Relaxed crystal structures

Cs2CuVCl6 (P-3m1), relaxed in r2SCAN+U+rVV10:
{"group": "P-3m1", "cell": {"a": 7.165, "c": 5.852}, "sites": [["Cs", "2d", "1/3", "2/3", 0.2395], ["Cu", "1a", 0, 0, 0], ["V", "1b", 0, 0, 0.5], ["Cl", "6i", 0.1589, 0.8411, 0.7368]]}

CsVCl3 (P63/mmc), relaxed in HSE06:
{"group": "P6_3/mmc", "cell": {"a": 7.398, "c": 6.086}, "sites": [["Cs", "2d", "1/3", "2/3", 0.75], ["V", "2a", 0, 0, 0], ["Cl", "6h", 0.1538, 0.3076, 0.25]]}

LiVMoCl6 (P312), relaxed in r2SCAN+U+rVV10:
{"group": "P312", "cell": {"a": 6.167, "c": 6.01}, "sites": [["V", "1a", 0, 0, 0], ["Mo", "1b", 0, 0, 0.5], ["Li", "1c", "1/3", "2/3", 0], ["Cl", "6l", 0.3189, 0.0013, 0.2486]]}

LiVMoCl6 (P312), relaxed in r2SCAN+U+rVV10:
{"group": "P312", "cell": {"a": 6.125, "c": 6.254}, "sites": [["V", "1a", 0, 0, 0], ["Mo", "1b", 0, 0, 0.5], ["Li", "1c", "1/3", "2/3", 0], ["Cl", "6l", 0.3155, 0.0001, 0.2496]]}

Cs2V2HCl5 (Amm2), relaxed in r2SCAN+U+rVV10:
{"group": "Amm2", "cell": {"a": 5.828, "b": 7.176, "c": 12.311}, "sites": [["Cs", "2a", 0, 0, 0.665], ["Cs", "2b", 0.5, 0, 0.3416], ["V", "4c", 0.2364, 0, 0.0053], ["H", "2a", 0, 0, 0.109], ["Cl", "4d", 0, 0.2443, 0.9151], ["Cl", "2b", 0.5, 0, 0.8459], ["Cl", "4e", 0.5, 0.2344, 0.0902]]}

Rb2V2HCl5 (Amm2), relaxed in r2SCAN+U+rVV10:
{"group": "Amm2", "cell": {"a": 5.765, "b": 7.01, "c": 11.842}, "sites": [["Rb", "2a", 0, 0, 0.665], ["Rb", "2b", 0.5, 0, 0.3454], ["V", "4c", 0.2362, 0, 0.007], ["H", "2a", 0, 0, 0.1151], ["Cl", "4d", 0, 0.2504, 0.9118], ["Cl", "2b", 0.5, 0, 0.8425], ["Cl", "4e", 0.5, 0.2398, 0.0954]]}

K2V2HCl5 (Amm2), relaxed in r2SCAN+U+rVV10:
{"group": "Amm2", "cell": {"a": 5.727, "b": 6.92, "c": 11.554}, "sites": [["K", "2a", 0, 0, 0.665], ["K", "2b", 0.5, 0, 0.3469], ["V", "4c", 0.2359, 0, 0.0074], ["H", "2a", 0, 0, 0.1186], ["Cl", "4d", 0, 0.2536, 0.9086], ["Cl", "2b", 0.5, 0, 0.84], ["Cl", "4e", 0.5, 0.2428, 0.0976]]}

Rb2V2HCl5 (Amm2), relaxed in r2SCAN+U+rVV10:
{"group": "Amm2", "cell": {"a": 11.602, "b": 6.928, "c": 12.013}, "sites": [["Rb", "2a", 0, 0, 0.667], ["Rb", "4c", 0.2558, 0, 0.3322], ["Rb", "2b", 0.5, 0, 0.6609], ["V", "4c", 0.11, 0, 1.0125], ["V", "4c", 0.3696, 0, 0.9959], ["Cl", "2a", 0, 0, 0.1942], ["H", "4d", 0, 0.176, 0.9655], ["Cl", "4c", 0.2297, 0, 0.8394], ["Cl", "8f", 0.2476, 0.2505, 0.0821], ["Cl", "2b", 0.5, 0, 0.1588], ["Cl", "4e", 0.5, 0.2439, 0.9105]]}

Rb2V2HCl5 (Amm2), relaxed in r2SCAN+U+rVV10:
{"group": "Amm2", "cell": {"a": 11.957, "b": 6.891, "c": 11.952}, "sites": [["Rb", "2a", 0, 0, 0.667], ["Rb", "4c", 0.2581, 0, 0.3311], ["Rb", "2b", 0.5, 0, 0.6577], ["V", "4c", 0.1112, 0, 0.0132], ["V", "4c", 0.3702, 0, 0.9931], ["Cl", "2a", 0, 0, 0.1952], ["H", "4d", 0, 0.1768, 0.967], ["Cl", "4c", 0.2292, 0, 0.8395], ["Cl", "8f", 0.2496, 0.2485, 0.0817], ["Cl", "2b", 0.5, 0, 0.1554], ["Cl", "4e", 0.5, 0.2433, 0.9083]]}
